Relaxed structures from a DFT study of an adlayer of CH3 on Si-terminated TiSi(210) (axes b < c < a)

They can include metastable forms and reference structures, such as a clean host or a free molecule. Learned potentials proposed many of the starting structures, and made any amorphous part.

A slab (C4H12Si32Ti32), relaxed in rev-vdW-DF2 with the first 36 atoms held:
80
Lattice="10.9641 0 0 -4.5495 8.8918 0 0 0 25" pbc="T T F"
Si -0.157 1.901 6
Si 4.657 3.206 6
Si -2.432 6.347 6
Si 2.382 7.652 6
Ti 2.087 3.151 6.142
Ti 6.984 4.295 6.142
Ti -0.188 7.597 6.142
Ti 4.709 8.741 6.142
Ti 1.447 0.019 6.636
Ti 6.344 1.162 6.636
Ti -0.828 4.465 6.636
Ti 4.069 5.608 6.636
Si 3.774 1.107 6.778
Si 8.588 2.413 6.778
Si 1.499 5.553 6.778
Si 6.313 6.859 6.778
Si 8.401 0.67 8.426
Si 2.251 1.975 8.426
Si 6.126 5.116 8.426
Si -0.024 6.421 8.426
Ti -0.319 1.92 8.568
Ti 4.578 3.064 8.568
Ti -2.594 6.366 8.568
Ti 2.303 7.51 8.568
Ti 7.73 3.234 9.062
Ti 1.663 4.377 9.062
Ti 5.455 7.68 9.062
Ti -0.612 8.823 9.062
Si 6.182 1.181 9.204
Si -0.907 4.322 9.204
Si 3.907 5.627 9.204
Si -3.182 8.768 9.204
Si -0.155 0.744 10.852
Si 3.72 3.885 10.852
Si -2.43 5.19 10.852
Si 1.445 8.331 10.852
Ti 8.229 0.684 11.04
Ti 2.172 1.827 11.025
Ti 5.955 5.161 11.005
Ti -0.113 6.267 11.021
Ti 5.328 1.978 11.531
Ti -0.752 3.156 11.54
Ti 3.038 6.442 11.512
Si 7.63 3.131 11.605
Si 1.508 4.355 11.616
Ti -3.041 7.59 11.574
Si -0.763 8.788 11.611
Si 5.339 7.578 11.671
Ti -0.304 0.677 13.333
Ti 3.541 3.894 13.344
Si 6.075 3.882 13.297
Ti 1.295 8.3 13.331
Si 1.287 2.686 13.425
Ti 8.306 5.125 13.392
Si -0.978 7.122 13.43
Si 3.874 8.36 13.558
Ti 2.952 0.843 13.748
Ti 7.801 1.905 13.774
Ti 0.642 5.239 13.794
Ti 5.665 6.339 13.89
Si 2.944 6.264 14.189
Si -3.225 7.839 14.232
Si 5.222 1.82 14.294
Si -1.007 3.209 14.272
C 7.06 5.613 15.538
H 7.835 4.804 15.561
H 2.832 0.466 15.847
H 7.532 1.984 15.823
C 6.402 1.935 15.88
C -0.193 4.008 15.896
H 0.412 4.961 15.868
H 6.127 5.096 15.863
C -2.385 8.45 15.894
H 7.336 6.33 16.322
H 0.462 3.274 16.388
H -1.754 7.679 16.36
H 6.194 1.038 16.483
H 6.133 2.83 16.459
H -1.034 4.254 16.561
H -3.199 8.74 16.575

A slab (C6H18Si32Ti32), relaxed in rev-vdW-DF2 with the first 36 atoms held:
88
Lattice="10.9641 0 0 -4.5495 8.8918 0 0 0 25" pbc="T T F"
Si -0.157 1.901 6
Si 4.657 3.206 6
Si -2.432 6.347 6
Si 2.382 7.652 6
Ti 2.087 3.151 6.142
Ti 6.984 4.295 6.142
Ti -0.188 7.597 6.142
Ti 4.709 8.741 6.142
Ti 1.447 0.019 6.636
Ti 6.344 1.162 6.636
Ti -0.828 4.465 6.636
Ti 4.069 5.608 6.636
Si 3.774 1.107 6.778
Si 8.588 2.413 6.778
Si 1.499 5.553 6.778
Si 6.313 6.859 6.778
Si 8.401 0.67 8.426
Si 2.251 1.975 8.426
Si 6.126 5.116 8.426
Si -0.024 6.421 8.426
Ti -0.319 1.92 8.568
Ti 4.578 3.064 8.568
Ti -2.594 6.366 8.568
Ti 2.303 7.51 8.568
Ti 7.73 3.234 9.062
Ti 1.663 4.377 9.062
Ti 5.455 7.68 9.062
Ti -0.612 8.823 9.062
Si 6.182 1.181 9.204
Si -0.907 4.322 9.204
Si 3.907 5.627 9.204
Si -3.182 8.768 9.204
Si -0.155 0.744 10.852
Si 3.72 3.885 10.852
Si -2.43 5.19 10.852
Si 1.445 8.331 10.852
Ti 8.234 0.706 11.011
Ti 2.167 1.84 11.025
Ti 5.959 5.152 11.011
Ti -0.108 6.286 11.026
Ti 5.333 2.006 11.524
Ti -0.745 3.123 11.513
Ti 3.058 6.452 11.524
Ti -3.02 7.569 11.513
Si 7.633 3.128 11.624
Si 5.358 7.574 11.624
Si 1.503 4.386 11.681
Si -0.772 8.832 11.682
Ti -0.244 0.655 13.344
Ti 3.603 3.939 13.332
Ti -2.519 5.101 13.344
Ti 1.328 8.384 13.332
Si 6.153 3.967 13.373
Si 3.879 8.414 13.373
Si 1.347 2.725 13.471
Si -0.928 7.171 13.472
Ti 7.875 1.942 13.836
Ti 5.601 6.388 13.835
Ti 2.963 0.835 14.027
Ti 0.689 5.281 14.025
Si -0.929 3.249 14.142
Si -3.204 7.694 14.142
Si 5.273 1.873 14.269
Si 2.999 6.32 14.268
H -0.38 0.866 15.409
H -2.654 5.312 15.409
C 9.902 1.768 15.478
C 7.627 6.213 15.478
H 8.92 1.368 15.811
H 6.646 5.812 15.81
H 7.284 2.5 15.939
H 5.01 6.942 15.94
C 6.212 2.19 15.96
C 3.938 6.635 15.959
C 2.938 0.897 16.203
C 0.664 5.337 16.202
H -0.654 2.309 16.35
H 5.716 3.05 16.439
H -2.929 6.754 16.351
H 3.443 7.495 16.439
H 3.535 0.056 16.604
H 1.903 0.778 16.573
H 6.117 1.308 16.609
H 3.333 1.827 16.644
H 1.257 4.493 16.602
H -0.371 5.222 16.57
H 3.84 5.751 16.607
H 1.063 6.265 16.642

A slab (C6H18Si32Ti32), relaxed in rev-vdW-DF2 with the first 36 atoms held:
88
Lattice="10.9641 0 0 -4.5495 8.8918 0 0 0 25" pbc="T T F"
Si -0.157 1.901 6
Si 4.657 3.206 6
Si -2.432 6.347 6
Si 2.382 7.652 6
Ti 2.087 3.151 6.142
Ti 6.984 4.295 6.142
Ti -0.188 7.597 6.142
Ti 4.709 8.741 6.142
Ti 1.447 0.019 6.636
Ti 6.344 1.162 6.636
Ti -0.828 4.465 6.636
Ti 4.069 5.608 6.636
Si 3.774 1.107 6.778
Si 8.588 2.413 6.778
Si 1.499 5.553 6.778
Si 6.313 6.859 6.778
Si 8.401 0.67 8.426
Si 2.251 1.975 8.426
Si 6.126 5.116 8.426
Si -0.024 6.421 8.426
Ti -0.319 1.92 8.568
Ti 4.578 3.064 8.568
Ti -2.594 6.366 8.568
Ti 2.303 7.51 8.568
Ti 7.73 3.234 9.062
Ti 1.663 4.377 9.062
Ti 5.455 7.68 9.062
Ti -0.612 8.823 9.062
Si 6.182 1.181 9.204
Si -0.907 4.322 9.204
Si 3.907 5.627 9.204
Si -3.182 8.768 9.204
Si -0.155 0.744 10.852
Si 3.72 3.885 10.852
Si -2.43 5.19 10.852
Si 1.445 8.331 10.852
Ti 8.234 0.706 11.011
Ti 2.167 1.84 11.025
Ti 5.959 5.152 11.011
Ti -0.108 6.285 11.025
Ti 5.333 2.006 11.524
Ti -0.746 3.123 11.514
Ti 3.058 6.452 11.524
Ti -3.02 7.569 11.514
Si 7.633 3.128 11.624
Si 5.358 7.574 11.624
Si 1.502 4.386 11.682
Si -0.772 8.832 11.682
Ti -0.245 0.654 13.344
Ti 3.603 3.938 13.332
Ti -2.52 5.1 13.344
Ti 1.328 8.384 13.332
Si 6.153 3.967 13.373
Si 3.878 8.413 13.373
Si 1.346 2.725 13.471
Si -0.928 7.171 13.471
Ti 7.875 1.942 13.835
Ti 5.6 6.388 13.835
Ti 2.963 0.835 14.026
Ti 0.689 5.281 14.026
Si -0.929 3.248 14.142
Si -3.204 7.694 14.142
Si 5.274 1.873 14.268
Si 2.999 6.319 14.269
H -0.383 0.863 15.408
H -2.657 5.311 15.408
C 9.902 1.767 15.478
C 7.627 6.214 15.477
H 8.92 1.368 15.81
H 6.646 5.814 15.81
H 7.285 2.504 15.938
H 5.011 6.946 15.939
C 6.215 2.189 15.958
C 3.94 6.633 15.959
C 2.936 0.897 16.202
C 0.664 5.342 16.202
H -0.653 2.306 16.352
H 5.715 3.045 16.439
H -2.928 6.754 16.351
H 3.441 7.489 16.44
H 3.533 0.057 16.604
H 1.901 0.777 16.569
H 6.124 1.304 16.605
H 3.331 1.828 16.642
H 1.254 4.498 16.605
H -0.373 5.229 16.567
H 3.848 5.748 16.605
H 1.063 6.27 16.643

A slab (C6H18Si32Ti32), relaxed in rev-vdW-DF2 with the first 36 atoms held:
88
Lattice="10.9641 0 0 -4.5495 8.8918 0 0 0 25" pbc="T T F"
Si -0.157 1.901 6
Si 4.657 3.206 6
Si -2.432 6.347 6
Si 2.382 7.652 6
Ti 2.087 3.151 6.142
Ti 6.984 4.295 6.142
Ti -0.188 7.597 6.142
Ti 4.709 8.741 6.142
Ti 1.447 0.019 6.636
Ti 6.344 1.162 6.636
Ti -0.828 4.465 6.636
Ti 4.069 5.608 6.636
Si 3.774 1.107 6.778
Si 8.588 2.413 6.778
Si 1.499 5.553 6.778
Si 6.313 6.859 6.778
Si 8.401 0.67 8.426
Si 2.251 1.975 8.426
Si 6.126 5.116 8.426
Si -0.024 6.421 8.426
Ti -0.319 1.92 8.568
Ti 4.578 3.064 8.568
Ti -2.594 6.366 8.568
Ti 2.303 7.51 8.568
Ti 7.73 3.234 9.062
Ti 1.663 4.377 9.062
Ti 5.455 7.68 9.062
Ti -0.612 8.823 9.062
Si 6.182 1.181 9.204
Si -0.907 4.322 9.204
Si 3.907 5.627 9.204
Si -3.182 8.768 9.204
Si -0.155 0.744 10.852
Si 3.72 3.885 10.852
Si -2.43 5.19 10.852
Si 1.445 8.331 10.852
Ti 8.235 0.691 11.01
Ti 2.178 1.829 11.01
Ti 5.956 5.134 11.02
Ti -0.11 6.279 11.023
Ti 5.319 1.995 11.546
Ti -0.758 3.136 11.485
Ti 3.067 6.445 11.534
Ti -3.013 7.599 11.549
Si 7.622 3.117 11.622
Si 5.368 7.569 11.607
Si 1.508 4.384 11.67
Si -0.761 8.822 11.674
Ti -0.267 0.623 13.323
Si 1.248 2.683 13.339
Ti -2.539 5.069 13.339
Ti 1.316 8.286 13.329
Ti 3.558 3.767 13.399
Si 6.145 3.938 13.417
Si -0.965 7.114 13.416
Si 3.866 8.37 13.369
Ti 7.909 1.907 13.812
Ti 5.575 6.352 13.775
Ti 2.966 0.867 13.925
Ti 0.665 5.247 14.031
Si -0.943 3.239 14.134
Si 5.376 1.733 14.221
Si 3.013 6.239 14.257
Si -3.223 7.628 14.322
H -0.375 0.815 15.367
C 9.908 1.721 15.444
H 3.245 3.623 15.52
C 3.068 2.512 15.567
H 8.933 1.319 15.792
H 5.246 6.423 15.843
H 3.012 0.077 15.947
C 6.239 2.169 15.925
H 7.319 2.448 15.898
C 4.115 6.462 15.879
H 2.04 2.432 15.96
C -2.359 8.208 15.987
C 0.563 5.249 16.21
H -0.64 2.263 16.313
H 5.774 3.072 16.348
H 3.754 2.164 16.355
H -1.87 7.33 16.433
H 3.888 7.424 16.362
H 6.131 1.322 16.62
H -0.433 5 16.614
H 3.833 5.642 16.557
H 0.821 6.261 16.569
H 1.29 4.545 16.654
H -3.116 8.605 16.682

A slab (C6H18Si32Ti32), relaxed in rev-vdW-DF2 with the first 36 atoms held:
88
Lattice="10.9641 0 0 -4.5495 8.8918 0 0 0 25" pbc="T T F"
Si -0.157 1.901 6
Si 4.657 3.206 6
Si -2.432 6.347 6
Si 2.382 7.652 6
Ti 2.087 3.151 6.142
Ti 6.984 4.295 6.142
Ti -0.188 7.597 6.142
Ti 4.709 8.741 6.142
Ti 1.447 0.019 6.636
Ti 6.344 1.162 6.636
Ti -0.828 4.465 6.636
Ti 4.069 5.608 6.636
Si 3.774 1.107 6.778
Si 8.588 2.413 6.778
Si 1.499 5.553 6.778
Si 6.313 6.859 6.778
Si 8.401 0.67 8.426
Si 2.251 1.975 8.426
Si 6.126 5.116 8.426
Si -0.024 6.421 8.426
Ti -0.319 1.92 8.568
Ti 4.578 3.064 8.568
Ti -2.594 6.366 8.568
Ti 2.303 7.51 8.568
Ti 7.73 3.234 9.062
Ti 1.663 4.377 9.062
Ti 5.455 7.68 9.062
Ti -0.612 8.823 9.062
Si 6.182 1.181 9.204
Si -0.907 4.322 9.204
Si 3.907 5.627 9.204
Si -3.182 8.768 9.204
Si -0.155 0.744 10.852
Si 3.72 3.885 10.852
Si -2.43 5.19 10.852
Si 1.445 8.331 10.852
Ti 8.234 0.706 11.011
Ti 2.167 1.84 11.025
Ti 5.959 5.152 11.011
Ti -0.108 6.285 11.025
Ti 5.333 2.006 11.524
Ti -0.745 3.123 11.514
Ti 3.058 6.452 11.524
Ti -3.02 7.569 11.513
Si 7.633 3.128 11.624
Si 5.359 7.574 11.624
Si 1.503 4.387 11.682
Si -0.772 8.832 11.682
Ti -0.245 0.654 13.344
Ti 3.603 3.938 13.332
Ti -2.519 5.1 13.344
Ti 1.328 8.384 13.333
Si 6.154 3.968 13.373
Si 3.878 8.414 13.373
Si 1.347 2.725 13.471
Si -0.928 7.171 13.471
Ti 7.875 1.942 13.836
Ti 5.601 6.388 13.835
Ti 2.963 0.835 14.026
Ti 0.69 5.281 14.027
Si -0.929 3.248 14.142
Si -3.204 7.694 14.141
Si 5.274 1.873 14.269
Si 3 6.319 14.269
H -0.382 0.864 15.409
H -2.654 5.311 15.408
C 9.902 1.767 15.478
C 7.63 6.214 15.478
H 8.921 1.369 15.812
H 6.648 5.814 15.811
H 7.284 2.502 15.94
H 5.013 6.948 15.938
C 6.214 2.187 15.959
C 3.942 6.634 15.959
C 2.934 0.893 16.202
C 0.666 5.337 16.203
H -0.651 2.307 16.351
H 5.715 3.043 16.441
H -2.925 6.754 16.351
H 3.444 7.491 16.441
H 3.532 0.053 16.604
H 1.899 0.772 16.569
H 6.122 1.302 16.605
H 3.328 1.825 16.641
H 1.247 4.485 16.601
H -0.372 5.235 16.569
H 3.85 5.749 16.605
H 1.077 6.259 16.648

A slab (C7H21Si32Ti32), relaxed in rev-vdW-DF2 with the first 36 atoms held:
92
Lattice="10.9641 0 0 -4.5495 8.8918 0 0 0 25" pbc="T T F"
Si -0.157 1.901 6
Si 4.657 3.206 6
Si -2.432 6.347 6
Si 2.382 7.652 6
Ti 2.087 3.151 6.142
Ti 6.984 4.295 6.142
Ti -0.188 7.597 6.142
Ti 4.709 8.741 6.142
Ti 1.447 0.019 6.636
Ti 6.344 1.162 6.636
Ti -0.828 4.465 6.636
Ti 4.069 5.608 6.636
Si 3.774 1.107 6.778
Si 8.588 2.413 6.778
Si 1.499 5.553 6.778
Si 6.313 6.859 6.778
Si 8.401 0.67 8.426
Si 2.251 1.975 8.426
Si 6.126 5.116 8.426
Si -0.024 6.421 8.426
Ti -0.319 1.92 8.568
Ti 4.578 3.064 8.568
Ti -2.594 6.366 8.568
Ti 2.303 7.51 8.568
Ti 7.73 3.234 9.062
Ti 1.663 4.377 9.062
Ti 5.455 7.68 9.062
Ti -0.612 8.823 9.062
Si 6.182 1.181 9.204
Si -0.907 4.322 9.204
Si 3.907 5.627 9.204
Si -3.182 8.768 9.204
Si -0.155 0.744 10.852
Si 3.72 3.885 10.852
Si -2.43 5.19 10.852
Si 1.445 8.331 10.852
Ti 8.241 0.684 11.013
Ti 2.172 1.842 11.009
Ti 5.959 5.14 11.001
Ti -0.116 6.283 11.019
Ti 5.325 1.988 11.517
Ti -0.757 3.135 11.476
Ti 3.064 6.449 11.523
Si 7.635 3.115 11.609
Ti -3.018 7.594 11.569
Si 1.502 4.398 11.661
Si 5.379 7.552 11.656
Si -0.765 8.827 11.657
Ti -0.288 0.669 13.328
Si 1.228 2.719 13.338
Si 6.101 3.886 13.305
Ti 1.318 8.289 13.322
Ti 3.544 3.786 13.397
Ti 8.329 5.124 13.405
Si -0.964 7.138 13.416
Si 3.873 8.363 13.378
Ti 7.905 1.904 13.804
Ti 2.992 0.941 13.879
Ti 5.691 6.338 13.917
Ti 0.67 5.277 14.014
Si -0.976 3.288 14.121
Si 5.386 1.738 14.2
Si 3.032 6.249 14.286
Si -3.184 7.836 14.253
H -0.359 0.879 15.364
C 9.896 1.765 15.439
H 3.264 3.684 15.511
H 8.069 4.996 15.54
C 3.095 2.569 15.551
C 7.095 5.562 15.574
H 8.935 1.338 15.792
H 3.056 0.162 15.906
C 6.299 2.089 15.899
H 2.067 2.477 15.942
H 7.338 2.493 15.874
C -2.3 8.28 15.938
H 6.36 4.831 15.951
C 3.932 6.623 15.985
H 5.029 6.838 15.976
C 0.615 5.335 16.197
H 3.78 2.223 16.34
H -0.661 2.32 16.304
H -1.783 7.395 16.337
H 5.755 2.889 16.423
H 7.252 6.305 16.37
H 3.484 7.531 16.415
H 6.292 1.181 16.52
H 1.305 4.595 16.645
H -0.396 5.122 16.587
H 0.909 6.329 16.577
H 3.779 5.779 16.675
H -3.042 8.646 16.668

A slab (C7H21Si32Ti32), relaxed in rev-vdW-DF2 with the first 36 atoms held:
92
Lattice="10.9641 0 0 -4.5495 8.8918 0 0 0 25" pbc="T T F"
Si -0.157 1.901 6
Si 4.657 3.206 6
Si -2.432 6.347 6
Si 2.382 7.652 6
Ti 2.087 3.151 6.142
Ti 6.984 4.295 6.142
Ti -0.188 7.597 6.142
Ti 4.709 8.741 6.142
Ti 1.447 0.019 6.636
Ti 6.344 1.162 6.636
Ti -0.828 4.465 6.636
Ti 4.069 5.608 6.636
Si 3.774 1.107 6.778
Si 8.588 2.413 6.778
Si 1.499 5.553 6.778
Si 6.313 6.859 6.778
Si 8.401 0.67 8.426
Si 2.251 1.975 8.426
Si 6.126 5.116 8.426
Si -0.024 6.421 8.426
Ti -0.319 1.92 8.568
Ti 4.578 3.064 8.568
Ti -2.594 6.366 8.568
Ti 2.303 7.51 8.568
Ti 7.73 3.234 9.062
Ti 1.663 4.377 9.062
Ti 5.455 7.68 9.062
Ti -0.612 8.823 9.062
Si 6.182 1.181 9.204
Si -0.907 4.322 9.204
Si 3.907 5.627 9.204
Si -3.182 8.768 9.204
Si -0.155 0.744 10.852
Si 3.72 3.885 10.852
Si -2.43 5.19 10.852
Si 1.445 8.331 10.852
Ti 8.238 0.679 11.013
Ti 2.183 1.819 10.998
Ti 5.955 5.126 11.014
Ti -0.104 6.275 11.013
Ti 3.032 6.451 11.519
Ti -3.008 7.601 11.528
Ti 5.321 2.001 11.559
Ti -0.77 3.144 11.573
Si 7.622 3.109 11.62
Si 1.509 4.36 11.601
Si 5.372 7.537 11.655
Si -0.753 8.828 11.667
Ti -0.244 0.626 13.318
Si 1.271 2.666 13.297
Ti -2.529 5.065 13.316
Ti 3.538 3.8 13.414
Si 6.145 3.942 13.398
Si -0.963 7.119 13.383
Ti 1.315 8.268 13.356
Si 3.896 8.352 13.384
Ti 7.948 1.936 13.82
Ti 0.623 5.204 13.792
Ti 2.999 0.889 13.928
Ti 5.607 6.353 13.999
Si 5.41 1.739 14.234
Si 2.972 6.229 14.195
Si -0.907 3.229 14.251
Si -3.167 7.665 14.296
H 10.561 0.703 15.346
C 9.882 1.607 15.462
H 3.24 3.612 15.547
H 1.412 8.072 15.483
C 3.113 2.491 15.587
H 8.899 1.174 15.745
C 2.102 7.2 15.687
C -0.217 4.438 15.836
H -0.19 5.55 15.775
C 6.291 2.208 15.916
H 7.364 2.522 15.857
H 3.021 0.054 15.981
H 2.084 2.345 15.962
C -2.345 8.182 15.996
C 5.582 6.347 16.187
H 5.814 3.106 16.335
H 1.532 6.528 16.345
H 2.931 7.622 16.276
H -0.698 2.063 16.388
H 3.802 2.176 16.386
H 0.673 4.057 16.364
H -1.873 7.295 16.445
H -1.103 4.271 16.468
H 6.222 1.372 16.63
H 4.809 5.67 16.592
H 6.554 6.015 16.593
H 5.388 7.356 16.596
H -3.12 8.562 16.68

A slab (C7H21Si32Ti32), relaxed in rev-vdW-DF2 with the first 36 atoms held:
92
Lattice="10.9641 0 0 -4.5495 8.8918 0 0 0 25" pbc="T T F"
Si -0.157 1.901 6
Si 4.657 3.206 6
Si -2.432 6.347 6
Si 2.382 7.652 6
Ti 2.087 3.151 6.142
Ti 6.984 4.295 6.142
Ti -0.188 7.597 6.142
Ti 4.709 8.741 6.142
Ti 1.447 0.019 6.636
Ti 6.344 1.162 6.636
Ti -0.828 4.465 6.636
Ti 4.069 5.608 6.636
Si 3.774 1.107 6.778
Si 8.588 2.413 6.778
Si 1.499 5.553 6.778
Si 6.313 6.859 6.778
Si 8.401 0.67 8.426
Si 2.251 1.975 8.426
Si 6.126 5.116 8.426
Si -0.024 6.421 8.426
Ti -0.319 1.92 8.568
Ti 4.578 3.064 8.568
Ti -2.594 6.366 8.568
Ti 2.303 7.51 8.568
Ti 7.73 3.234 9.062
Ti 1.663 4.377 9.062
Ti 5.455 7.68 9.062
Ti -0.612 8.823 9.062
Si 6.182 1.181 9.204
Si -0.907 4.322 9.204
Si 3.907 5.627 9.204
Si -3.182 8.768 9.204
Si -0.155 0.744 10.852
Si 3.72 3.885 10.852
Si -2.43 5.19 10.852
Si 1.445 8.331 10.852
Ti 8.236 0.685 10.999
Ti 2.167 1.829 11.008
Ti 5.963 5.122 11.017
Ti -0.104 6.283 11.006
Ti -0.762 3.157 11.531
Ti 3.05 6.423 11.528
Ti -3.026 7.605 11.507
Ti 5.323 1.988 11.558
Si 7.637 3.1 11.648
Si 1.511 4.375 11.643
Si 5.364 7.562 11.589
Si -0.766 8.831 11.651
Si 1.214 2.664 13.318
Ti -2.581 5.093 13.317
Si -1.066 7.122 13.32
Si 3.818 8.294 13.296
Ti 10.59 0.648 13.388
Ti 3.542 3.702 13.398
Si 6.141 3.898 13.419
Ti 1.256 8.175 13.396
Ti 5.621 6.329 13.729
Ti 2.953 0.871 13.911
Ti 7.996 1.868 13.868
Ti 0.712 5.369 13.877
Si 5.416 1.679 14.237
Si -0.922 3.381 14.242
Si 3.139 6.104 14.191
Si -3.245 7.652 14.308
H 10.316 0.407 15.495
C 9.402 1.065 15.538
H 3.235 3.605 15.512
C 0.962 6.981 15.549
H 1.016 8.108 15.496
C 3.161 2.481 15.554
C 4.154 6.402 15.846
H 5.282 6.475 15.801
H 8.609 0.391 15.904
C 6.27 2.153 15.934
H 2.142 2.296 15.933
H 7.368 2.363 15.908
C -0.101 3.889 15.94
H 0.757 4.604 15.916
H 3.011 0.068 15.954
H -0.045 6.786 15.954
C -2.419 8.271 15.983
H 9.612 1.787 16.339
H 3.862 2.189 16.348
H 5.846 3.087 16.33
H 1.688 6.715 16.33
H 0.326 3.007 16.437
H 3.86 7.325 16.364
H 3.955 5.54 16.501
H -2.029 7.38 16.498
H -0.869 4.339 16.589
H -3.178 8.75 16.621
H 6.13 1.335 16.66

A slab (C7H21Si32Ti32), relaxed in rev-vdW-DF2 with the first 36 atoms held:
92
Lattice="10.9641 0 0 -4.5495 8.8918 0 0 0 25" pbc="T T F"
Si -0.157 1.901 6
Si 4.657 3.206 6
Si -2.432 6.347 6
Si 2.382 7.652 6
Ti 2.087 3.151 6.142
Ti 6.984 4.295 6.142
Ti -0.188 7.597 6.142
Ti 4.709 8.741 6.142
Ti 1.447 0.019 6.636
Ti 6.344 1.162 6.636
Ti -0.828 4.465 6.636
Ti 4.069 5.608 6.636
Si 3.774 1.107 6.778
Si 8.588 2.413 6.778
Si 1.499 5.553 6.778
Si 6.313 6.859 6.778
Si 8.401 0.67 8.426
Si 2.251 1.975 8.426
Si 6.126 5.116 8.426
Si -0.024 6.421 8.426
Ti -0.319 1.92 8.568
Ti 4.578 3.064 8.568
Ti -2.594 6.366 8.568
Ti 2.303 7.51 8.568
Ti 7.73 3.234 9.062
Ti 1.663 4.377 9.062
Ti 5.455 7.68 9.062
Ti -0.612 8.823 9.062
Si 6.182 1.181 9.204
Si -0.907 4.322 9.204
Si 3.907 5.627 9.204
Si -3.182 8.768 9.204
Si -0.155 0.744 10.852
Si 3.72 3.885 10.852
Si -2.43 5.19 10.852
Si 1.445 8.331 10.852
Ti 8.248 0.68 11.008
Ti 2.174 1.825 11
Ti 5.961 5.117 11.019
Ti -0.105 6.281 11.013
Ti -0.754 3.155 11.514
Ti 3.032 6.441 11.48
Ti -3.006 7.602 11.523
Ti 5.325 1.998 11.572
Si 1.511 4.367 11.61
Si 7.645 3.104 11.656
Si 5.379 7.533 11.66
Si -0.759 8.834 11.655
Si 1.243 2.672 13.306
Ti -2.542 5.115 13.318
Ti 1.304 8.27 13.329
Si 3.858 8.294 13.336
Ti 10.623 0.66 13.395
Ti 3.546 3.763 13.405
Si 6.156 3.929 13.412
Si -0.981 7.138 13.381
Ti 0.691 5.292 13.808
Ti 2.992 0.899 13.917
Ti 7.997 1.873 13.88
Ti 5.61 6.341 14.013
Si 3.029 6.18 14.127
Si -0.925 3.354 14.199
Si 5.421 1.731 14.257
Si -3.192 7.696 14.288
C 1.74 6.993 15.444
H 1.433 8.086 15.367
H 10.378 0.485 15.509
H 3.284 3.618 15.54
C 9.376 1.003 15.55
C 3.189 2.495 15.575
H 0.83 6.464 15.796
H 8.698 0.224 15.939
C 6.303 2.179 15.942
H 2.166 2.314 15.946
H 7.403 2.376 15.906
C -0.1 3.882 15.897
H 0.838 4.487 15.87
H 3.021 0.067 15.974
C -2.357 8.208 15.986
C 5.64 6.257 16.196
H 9.498 1.759 16.34
H 5.893 3.116 16.344
H 2.425 7.002 16.312
H 3.883 2.197 16.374
H 0.23 2.973 16.419
H -1.897 7.309 16.422
H -0.837 4.41 16.521
H 4.885 5.546 16.574
H 6.622 5.929 16.58
H 5.422 7.243 16.647
H 6.166 1.362 16.67
H -3.127 8.593 16.672

A slab (C8H24Si32Ti32), relaxed in rev-vdW-DF2 with the first 36 atoms held:
96
Lattice="10.9641 0 0 -4.5495 8.8918 0 0 0 25" pbc="T T F"
Si -0.157 1.901 6
Si 4.657 3.206 6
Si -2.432 6.347 6
Si 2.382 7.652 6
Ti 2.087 3.151 6.142
Ti 6.984 4.295 6.142
Ti -0.188 7.597 6.142
Ti 4.709 8.741 6.142
Ti 1.447 0.019 6.636
Ti 6.344 1.162 6.636
Ti -0.828 4.465 6.636
Ti 4.069 5.608 6.636
Si 3.774 1.107 6.778
Si 8.588 2.413 6.778
Si 1.499 5.553 6.778
Si 6.313 6.859 6.778
Si 8.401 0.67 8.426
Si 2.251 1.975 8.426
Si 6.126 5.116 8.426
Si -0.024 6.421 8.426
Ti -0.319 1.92 8.568
Ti 4.578 3.064 8.568
Ti -2.594 6.366 8.568
Ti 2.303 7.51 8.568
Ti 7.73 3.234 9.062
Ti 1.663 4.377 9.062
Ti 5.455 7.68 9.062
Ti -0.612 8.823 9.062
Si 6.182 1.181 9.204
Si -0.907 4.322 9.204
Si 3.907 5.627 9.204
Si -3.182 8.768 9.204
Si -0.155 0.744 10.852
Si 3.72 3.885 10.852
Si -2.43 5.19 10.852
Si 1.445 8.331 10.852
Ti 8.24 0.678 11
Ti 2.166 1.838 11
Ti 5.965 5.123 11
Ti -0.109 6.284 11.001
Ti 5.326 1.982 11.525
Ti -0.756 3.158 11.521
Ti 3.051 6.428 11.524
Ti -3.031 7.604 11.522
Si 7.649 3.097 11.633
Si 1.507 4.388 11.634
Si 5.375 7.543 11.633
Si -0.768 8.834 11.634
Si 1.21 2.688 13.309
Si 6.095 3.85 13.306
Si -1.066 7.134 13.309
Si 3.82 8.296 13.306
Ti 10.569 0.682 13.39
Ti 3.528 3.731 13.391
Ti 8.295 5.128 13.39
Ti 1.254 8.176 13.392
Ti 2.988 0.935 13.866
Ti 7.991 1.87 13.867
Ti 0.713 5.381 13.866
Ti 5.716 6.316 13.867
Si 5.428 1.685 14.22
Si -0.942 3.421 14.218
Si 3.152 6.132 14.22
Si -3.217 7.868 14.218
H 10.355 0.512 15.504
C 9.4 1.111 15.54
C 3.196 2.524 15.542
H 3.264 3.65 15.505
H 8.079 4.957 15.504
C 7.125 5.559 15.54
C 0.92 6.97 15.543
H 0.988 8.096 15.506
H 3.058 0.15 15.888
H 8.649 0.399 15.919
C 6.316 2.103 15.913
H 2.182 2.328 15.924
H 7.396 2.389 15.887
C -0.082 3.886 15.912
H 0.782 4.596 15.888
H 6.373 4.848 15.92
C 4.04 6.548 15.913
H -0.095 6.775 15.925
H 5.121 6.831 15.887
C -2.356 8.335 15.912
H 9.574 1.851 16.334
H 3.902 2.235 16.333
H 7.3 6.299 16.332
H 1.624 6.681 16.335
H 0.349 2.988 16.374
H 5.841 2.977 16.38
H -1.928 7.437 16.378
H 3.567 7.422 16.381
H 6.239 1.24 16.594
H -0.826 4.326 16.596
H 3.962 5.685 16.594
H -3.1 8.778 16.594
